Relaxed surfaces of CaCrO4 (I41/amd)

Miller indices refer to the conventional cell with roughly a = 7.2 Å, c = 6.3 Å. A slab's termination, or an adsorbate's site, needn't be the most stable one. Unless it was free, the lattice is the bulk crystal's, which may come from another functional.

A (100) slab with H2O added as an adsorbate (4 Ca, 4 Cr, 2 H and 17 O atoms), relaxed in r2SCAN+U with the first 10 atoms held:
27
Lattice="6.2557 0 0 0 7.2297 0 0 0 21.2342" pbc="T T F"
O 0.229 1.803 6.274
O 6.022 5.432 6.272
O 1.824 4.13 7.449
O 4.436 0.505 7.464
Cr 5.455 1.807 7.505
O 4.43 3.104 7.456
Cr 0.798 5.427 7.501
O 1.816 6.729 7.461
Ca 3.946 5.421 7.647
Ca 2.307 1.813 7.65
O 0.175 1.817 8.841
O 6.079 5.411 8.842
O 2.921 1.818 9.912
O 3.31 5.339 9.894
O 4.949 0.454 11.144
Ca 0.809 1.761 11.113
Ca 5.458 5.375 11.07
Cr 3.951 1.761 11.207
Cr 2.351 5.379 11.243
O 1.329 6.673 11.245
O 4.966 3.062 11.259
O 1.33 4.081 11.342
O 3.007 1.721 12.513
O 3.395 5.418 12.471
O 0.508 1.636 13.53
H 1.446 1.743 13.747
H 0.026 2.292 14.039

A (100) slab with H2O added as an adsorbate (4 Ca, 4 Cr, 2 H and 17 O atoms), relaxed in r2SCAN+U with the first 10 atoms held:
27
Lattice="6.2557 0 0 0 7.2297 0 0 0 21.2342" pbc="T T F"
O 0.229 1.803 6.274
O 6.022 5.432 6.272
O 1.824 4.13 7.449
O 4.436 0.505 7.464
Cr 5.455 1.807 7.505
O 4.43 3.104 7.456
Cr 0.798 5.427 7.501
O 1.816 6.729 7.461
Ca 3.946 5.421 7.647
Ca 2.307 1.813 7.65
O 0.174 1.815 8.842
O 6.079 5.416 8.842
O 2.918 1.825 9.913
O 3.307 5.379 9.895
Ca 0.806 1.783 11.122
Ca 5.457 5.409 11.065
O 4.945 0.485 11.173
Cr 3.945 1.793 11.211
O 4.959 3.095 11.245
Cr 2.349 5.4 11.246
O 1.322 4.108 11.321
O 1.331 6.699 11.274
O 2.997 1.768 12.513
O 3.394 5.415 12.472
O 0.488 1.741 13.532
H 1.412 1.881 13.784
H 6.214 2.384 14.011

A (100) slab with NH3 added as an adsorbate (4 Ca, 4 Cr, 3 H, 1 N and 16 O atoms), relaxed in r2SCAN+U with the first 10 atoms held:
28
Lattice="6.2557 0 0 0 7.2297 0 0 0 21.2342" pbc="T T F"
O 0.229 1.803 6.274
O 6.022 5.432 6.272
O 1.824 4.13 7.449
O 4.436 0.505 7.464
Cr 5.455 1.807 7.505
O 4.43 3.104 7.456
Cr 0.798 5.427 7.501
O 1.816 6.729 7.461
Ca 3.946 5.421 7.647
Ca 2.307 1.813 7.65
O 0.173 1.812 8.842
O 6.078 5.422 8.842
O 2.914 1.825 9.906
O 3.294 5.439 9.908
Ca 0.824 1.832 11.143
Ca 5.46 5.444 11.051
O 4.968 0.521 11.19
Cr 3.958 1.827 11.192
O 4.957 3.14 11.183
O 1.341 4.149 11.348
Cr 2.357 5.447 11.272
O 1.326 6.736 11.33
O 3.028 1.827 12.503
O 3.419 5.456 12.487
N 0.328 1.822 13.617
H 5.747 1.327 13.911
H 1.135 1.381 14.047
H 0.27 2.761 13.996

A (100) slab with NH3 added as an adsorbate (4 Ca, 4 Cr, 3 H, 1 N and 16 O atoms), relaxed in r2SCAN+U with the first 10 atoms held:
28
Lattice="6.2557 0 0 0 7.2297 0 0 0 21.2342" pbc="T T F"
O 0.229 1.803 6.274
O 6.022 5.432 6.272
O 1.824 4.13 7.449
O 4.436 0.505 7.464
Cr 5.455 1.807 7.505
O 4.43 3.104 7.456
Cr 0.798 5.427 7.501
O 1.816 6.729 7.461
Ca 3.946 5.421 7.647
Ca 2.307 1.813 7.65
O 0.173 1.813 8.841
O 6.078 5.42 8.842
O 2.911 1.813 9.904
O 3.289 5.423 9.909
Ca 0.823 1.811 11.139
Ca 5.459 5.428 11.054
O 4.962 0.504 11.185
Cr 3.956 1.813 11.189
O 4.958 3.124 11.184
O 1.332 4.131 11.342
Cr 2.354 5.425 11.273
O 1.328 6.718 11.338
O 3.026 1.813 12.5
O 3.415 5.426 12.489
N 0.346 1.825 13.611
H 5.637 1.827 13.923
H 0.805 1.018 14.018
H 0.805 2.639 14.002

A (100) slab (4 Ca, 4 Cr and 16 O atoms), relaxed in r2SCAN+U with the first 10 atoms held:
24
Lattice="6.2557 0 0 0 7.2297 0 0 0 21.2342" pbc="T T F"
O 0.229 1.803 6.274
O 6.022 5.432 6.272
O 1.824 4.13 7.449
O 4.436 0.505 7.464
Cr 5.455 1.807 7.505
O 4.43 3.104 7.456
Cr 0.798 5.427 7.501
O 1.816 6.729 7.461
Ca 3.946 5.421 7.647
Ca 2.307 1.813 7.65
O 0.177 1.814 8.845
O 6.079 5.419 8.842
O 2.951 1.812 9.891
O 3.302 5.422 9.889
Ca 0.82 1.81 11.085
Ca 5.435 5.424 11.083
Cr 3.929 1.81 11.231
Cr 2.326 5.424 11.229
O 4.951 0.51 11.272
O 4.951 3.11 11.277
O 1.304 4.125 11.277
O 1.304 6.724 11.272
O 2.901 1.808 12.462
O 3.355 5.427 12.46
